Relaxed point defects in Ca2SiO4 (Pnma)

Each is one defect in a periodic cell, named by the atoms that it adds and removes. Nearby atoms may have rearranged, and its site needn't be the most stable one. Unless it was free, the lattice is the bulk crystal's, which may come from another functional.

One interstitial As atom (AsCa32O64Si16, net moment 1 μB), relaxed in r2SCAN with the lattice free:
113
Lattice="-0.0355 6.7399 -10.1767 0.0779 0.039 20.3795 11.3002 -13.4937 10.2066" pbc="T T T"
Si 1.072 5.011 -7.986
O 1.049 4.986 -6.357
O 1.929 3.88 -3.488
Si 1.085 5.143 -2.894
Ca 5.545 -0.004 -2.535
Ca 2.543 1.929 -2.379
O 0.403 1.695 -1.577
O 6.623 -1.699 -1.276
O 1.048 5.141 -1.264
O 3.823 0.46 -0.92
Ca 3.172 -1.675 -0.022
Ca 0.024 0.013 0.012
Si 6.685 -1.691 0.346
O 7.421 -3.013 1.006
O 5.188 -1.658 1.048
O 1.792 3.703 1.446
O 1.852 -0.41 1.535
Si 1.046 4.993 2.15
Ca 5.602 -3.351 2.54
Ca 2.499 1.661 2.486
O 9.442 -6.35 3.586
O 0.467 1.65 3.57
O 6.739 -1.693 3.834
O 0.933 4.896 3.759
O 6.153 -4.985 4.044
O 3.847 -3.764 4.057
O 3.856 0.36 4.057
Si 4.643 -5.039 4.735
Ca 11.25 -6.819 5.082
Ca 3.216 -1.68 5.073
Ca 0.097 3.3 5.139
Ca 8.141 -5.039 5.162
Si 6.807 -1.666 5.461
O 7.453 -7.096 6.143
O 7.562 -2.961 6.142
O 5.292 -1.657 6.131
O 4.741 -5.005 6.362
O 10.875 -8.485 6.643
O 1.793 -0.269 6.583
O 1.912 3.769 6.617
Si 1.2 5.045 7.354
Ca 2.519 1.692 7.619
Ca 8.81 -8.427 7.683
Ca 5.763 -3.352 7.654
O 9.433 -10.524 8.664
O 9.504 -6.38 8.703
O 0.482 1.723 8.67
O 6.763 -1.646 8.945
O 1.099 5.031 8.969
O 6.158 -5.061 9.15
O 3.981 -3.649 9.237
O 3.861 0.4 9.159
Si 4.676 -5.004 9.874
Ca 11.257 -10.094 10.138
Ca 8.153 -5.055 10.23
Ca 3.227 -1.633 10.182
Ca 0.048 0.052 10.209
Si 6.791 -1.652 10.575
O 7.499 -7.137 11.163
O 7.515 -2.974 11.232
O 5.276 -1.62 11.244
O 10.274 -11.777 11.486
O 4.729 -5.007 11.497
O 10.838 -8.429 11.668
O 1.862 -0.412 11.749
O 1.874 3.732 11.723
Ca 8.788 -8.486 12.673
Ca 5.764 -6.713 12.746
Ca 2.515 1.662 12.729
Ca 5.714 -3.319 12.755
Si 10.249 -11.785 13.117
O 9.223 -6.255 13.589
O 0.359 1.618 13.687
O 9.538 -10.461 13.793
O 6.76 -1.641 14.044
O 3.84 -3.759 14.229
O 6.117 -5.014 14.259
O 4.06 0.366 14.251
Si 4.599 -5.059 14.903
Ca 10.716 -6.998 15.078
Ca 3.251 -1.751 15.15
Ca 8.112 -4.926 15.327
Ca 0.185 3.253 15.373
Si 6.767 -1.627 15.672
As 1.823 0.701 15.719
O 7.615 -7.095 16.275
O 7.504 -2.935 16.346
O 5.237 -1.66 16.302
O 4.647 -5.049 16.531
O 10.294 -11.832 16.583
O 11.019 -8.355 16.861
O 2.271 -0.402 17.208
Ca 5.741 -6.716 17.825
Ca 5.682 -3.341 17.823
Ca 8.901 -8.413 17.919
Si 10.266 -11.806 18.21
O 9.519 -10.482 18.842
O 9.526 -6.379 18.924
O 6.151 -5.031 19.342
O 3.893 -3.711 19.35
Si 4.633 -5.027 20.007
Ca 11.334 -10.091 20.405
Ca 8.182 -5.032 20.429
O 7.59 -7.089 21.406
O 10.241 -11.707 21.618
O 4.665 -5.032 21.634
O 10.934 -8.401 21.932
Ca 5.824 -6.665 22.919
Ca 8.903 -8.382 22.984
Si 10.16 -11.715 23.24
O 9.523 -10.398 23.98
O 10.162 -11.841 26.754
Si 10.244 -11.807 28.377
